Relaxed crystal structures

Sr4Bi2Se (I-42d), relaxed in r2SCAN+rVV10:
{"group": "I-42d", "cell": {"a": 9.861, "c": 10.013}, "sites": [["Sr", "16e", 0.0706, 0.3138, 0.9453], ["Bi", "8d", 0.3719, 0.25, 0.125], ["Se", "4a", 0, 0, 0]]}

Ba4Bi2Se (I-42d), relaxed in r2SCAN+rVV10:
{"group": "I-42d", "cell": {"a": 10.381, "c": 10.427}, "sites": [["Ba", "16e", 0.0703, 0.3148, 0.947], ["Bi", "8d", 0.3751, 0.25, 0.125], ["Se", "4a", 0, 0, 0]]}

Li4Mg2Bi2Se (P-3m1), relaxed in r2SCAN+rVV10:
{"group": "P-3m1", "cell": {"a": 4.655, "c": 11.199}, "sites": [["Se", "1a", 0, 0, 0], ["Li", "2d", "1/3", "2/3", 0.0646], ["Li", "2c", 0, 0, 0.2283], ["Bi", "2d", "1/3", "2/3", 0.3223], ["Mg", "2d", "1/3", "2/3", 0.5871]]}

KBa7Bi3Se3 (R3), relaxed in r2SCAN+rVV10:
{"group": "R3", "cell": {"a": 14.479, "c": 8.931}, "sites": [["K", "3a", 0, 0, 0.13], ["Ba", "3a", 0, 0, 0.6518], ["Ba", "9b", 0.8794, 0.2652, 0.6293], ["Ba", "9b", 0.3785, 0.2525, 0.1193], ["Se", "9b", 0.8282, 0.7866, 0.917], ["Bi", "9b", 0.8305, 0.0429, 0.4283]]}

KBa7Bi3Se3 (R3), relaxed in r2SCANh:
{"group": "R3", "cell": {"a": 14.589, "c": 9.004}, "sites": [["K", "3a", 0, 0, 0.13], ["Ba", "3a", 0, 0, 0.6508], ["Ba", "9b", 0.878, 0.2636, 0.6339], ["Ba", "9b", 0.3749, 0.2491, 0.1196], ["Se", "9b", 0.8264, 0.7866, 0.9181], ["Bi", "9b", 0.8302, 0.0435, 0.4316]]}

Ca5Bi2Se2 (C2/m), relaxed in r2SCAN+rVV10:
{"group": "I2/m", "cell": {"a": 9.793, "b": 6.192, "c": 10.009, "beta": 93.46}, "sites": [["Ca", "2b", 0, 0.5, 0], ["Ca", "4i", 0.3202, 0, 0.8849], ["Ca", "4i", 0.1014, 0, 0.3373], ["Bi", "4i", 0.3858, 0, 0.2041], ["Se", "4i", 0.7905, 0, 0.3901]]}

LiBa2BiSe (P63/mmc), relaxed in r2SCAN+rVV10:
{"group": "P6_3/mmc", "cell": {"a": 4.874, "c": 16.638}, "sites": [["Se", "2a", 0, 0, 0], ["Ba", "4f", "1/3", "2/3", 0.1087], ["Bi", "2d", "1/3", "2/3", 0.75], ["Li", "2b", 0, 0, 0.25]]}

LiRa2BiSe (P63/mmc), relaxed in r2SCAN+rVV10:
{"group": "P6_3/mmc", "cell": {"a": 4.964, "c": 17.341}, "sites": [["Se", "2a", 0, 0, 0], ["Ra", "4f", "1/3", "2/3", 0.1092], ["Bi", "2d", "1/3", "2/3", 0.75], ["Li", "2b", 0, 0, 0.25]]}

CsBa7Bi3Se3 (R3), relaxed in r2SCAN+rVV10:
{"group": "R3", "cell": {"a": 14.532, "c": 9.119}, "sites": [["Cs", "3a", 0, 0, 0.135], ["Ba", "3a", 0, 0, 0.651], ["Ba", "9b", 0.8788, 0.2653, 0.64], ["Ba", "9b", 0.3774, 0.2514, 0.1246], ["Se", "9b", 0.8236, 0.7801, 0.9163], ["Bi", "9b", 0.8278, 0.045, 0.4395]]}
